Relaxed structures from a DFT study of the ligand transfer O* + SOCl2 → O-SOCl* + Cl*, which hands Cl to a top Sn atom (originally bonded to 5 O) on bare rutile SnO2(110)

They can include metastable forms and reference structures, such as a clean host or a free molecule. Learned potentials proposed many of the starting structures, and made any amorphous part.

A slab (Cl2O97SSn48), relaxed in r2SCAN+rVV10 with the first 72 atoms held:
148
Lattice="11.7086 0 0 4.0184 10.9974 0 0 0 30" pbc="T T F"
O 7.163 0.916 6
O 9.784 2.749 6
O 12.405 4.582 6
O 3.318 6.415 6
O 5.939 8.248 6
O 8.56 10.081 6
Sn 5.852 0 7.164
Sn 8.473 1.833 7.164
Sn 11.095 3.666 7.164
Sn 13.716 5.498 7.164
Sn 4.628 7.331 7.164
Sn 7.25 9.164 7.164
O 9.682 0.104 7.285
O 4.644 1.728 7.286
O 12.303 1.937 7.285
O 7.265 3.561 7.286
O 3.216 3.77 7.285
O 9.886 5.394 7.286
O 5.837 5.603 7.285
O 12.507 7.226 7.286
O 8.458 7.436 7.285
O 3.42 9.059 7.286
O 11.079 9.269 7.285
O 6.041 10.892 7.286
Sn 11.706 0 7.57
Sn 2.619 1.833 7.57
Sn 5.24 3.666 7.57
Sn 7.861 5.498 7.57
Sn 10.482 7.331 7.57
Sn 13.104 9.164 7.57
O 7.163 0.916 8.616
O 9.784 2.749 8.616
O 12.405 4.582 8.616
O 3.318 6.415 8.616
O 5.939 8.248 8.616
O 8.56 10.08 8.616
O 11.706 0 9.556
O 2.619 1.833 9.556
O 5.24 3.666 9.556
O 7.861 5.499 9.556
O 10.482 7.332 9.556
O 13.103 9.165 9.556
Sn 7.163 0.916 10.634
Sn 9.784 2.749 10.634
Sn 12.405 4.582 10.634
Sn 3.317 6.415 10.634
Sn 5.939 8.248 10.634
Sn 8.56 10.081 10.634
O 9.226 0.756 10.745
O 5.099 1.077 10.744
O 11.847 2.589 10.745
O 7.72 2.91 10.744
O 2.76 4.421 10.745
O 10.341 4.743 10.744
O 5.381 6.254 10.745
O 12.962 6.576 10.744
O 8.002 8.087 10.745
O 3.875 8.409 10.744
O 10.623 9.92 10.745
O 6.496 10.242 10.744
Sn 1.308 0.916 10.898
Sn 3.929 2.749 10.898
Sn 6.551 4.582 10.898
Sn 9.172 6.415 10.898
Sn 11.793 8.248 10.898
Sn 14.414 10.081 10.898
O 11.706 0 12.166
O 2.619 1.833 12.166
O 5.24 3.666 12.166
O 7.861 5.498 12.166
O 10.482 7.331 12.166
O 13.104 9.164 12.166
O 7.129 0.93 12.718
O 9.819 2.762 12.724
O 3.292 6.386 12.723
O 5.939 8.285 12.715
O 8.543 10.106 12.737
O 12.411 4.572 12.753
Sn 4.62 7.329 13.946
Sn 8.476 1.84 13.95
Sn 7.256 9.175 14.024
Sn 9.862 10.994 14.025
O 9.631 0.158 14.086
O 7.312 3.515 14.122
Sn 11.109 3.685 14.063
Sn 13.692 5.491 14.062
O 5.803 5.666 14.09
O 8.417 7.499 14.124
O 3.447 8.999 14.12
O 11.037 9.328 14.125
O 4.67 1.681 14.197
Sn 2.615 1.841 14.247
O 12.275 1.986 14.191
Sn 5.254 3.682 14.208
O 3.18 3.814 14.184
O 9.919 5.348 14.159
Sn 7.86 5.51 14.249
O 12.54 7.18 14.161
O 6.073 10.853 14.2
Sn 15.701 10.99 14.203
Sn 10.478 7.339 14.257
Sn 13.094 9.169 14.253
O 7.191 0.916 15.314
O 9.765 2.719 15.316
O 3.352 6.421 15.314
O 5.93 8.216 15.303
O 12.406 4.581 15.438
O 8.571 10.073 15.386
O 5.316 3.737 16.209
O 15.607 10.957 16.203
O 7.831 5.552 16.268
O 10.449 7.382 16.271
O 13.068 9.217 16.274
O 2.613 1.856 16.352
Sn 7.174 0.919 17.295
Sn 9.778 2.75 17.298
Sn 3.323 6.414 17.297
Sn 5.93 8.244 17.282
Sn 8.538 10.111 17.425
O 6.46 10.216 17.377
Sn 1.188 0.855 17.484
O 5.138 1.096 17.454
O 11.806 2.581 17.484
Sn 4.036 2.835 17.526
O 2.782 4.452 17.489
Sn 12.392 4.603 17.547
O 10.323 4.673 17.491
O 13.039 6.569 17.49
O 9.192 0.818 17.645
O 7.75 2.861 17.577
O 5.341 6.315 17.621
O 3.91 8.362 17.578
Sn 6.59 4.617 17.726
Sn 9.173 6.428 17.715
O 7.925 8.168 17.651
Sn 11.788 8.254 17.715
O 10.576 10.016 17.653
Sn 14.38 10.058 17.743
O 5.243 3.656 18.841
O 4.079 10.973 18.836
O 7.879 5.512 18.904
O 10.492 7.324 18.876
O 13.09 9.155 18.912
O 2.763 1.568 18.982
O 8.103 10.532 19.55
Cl 12.489 4.466 19.903
S 3.183 0.583 20.128
Cl 4.449 1.785 21.201
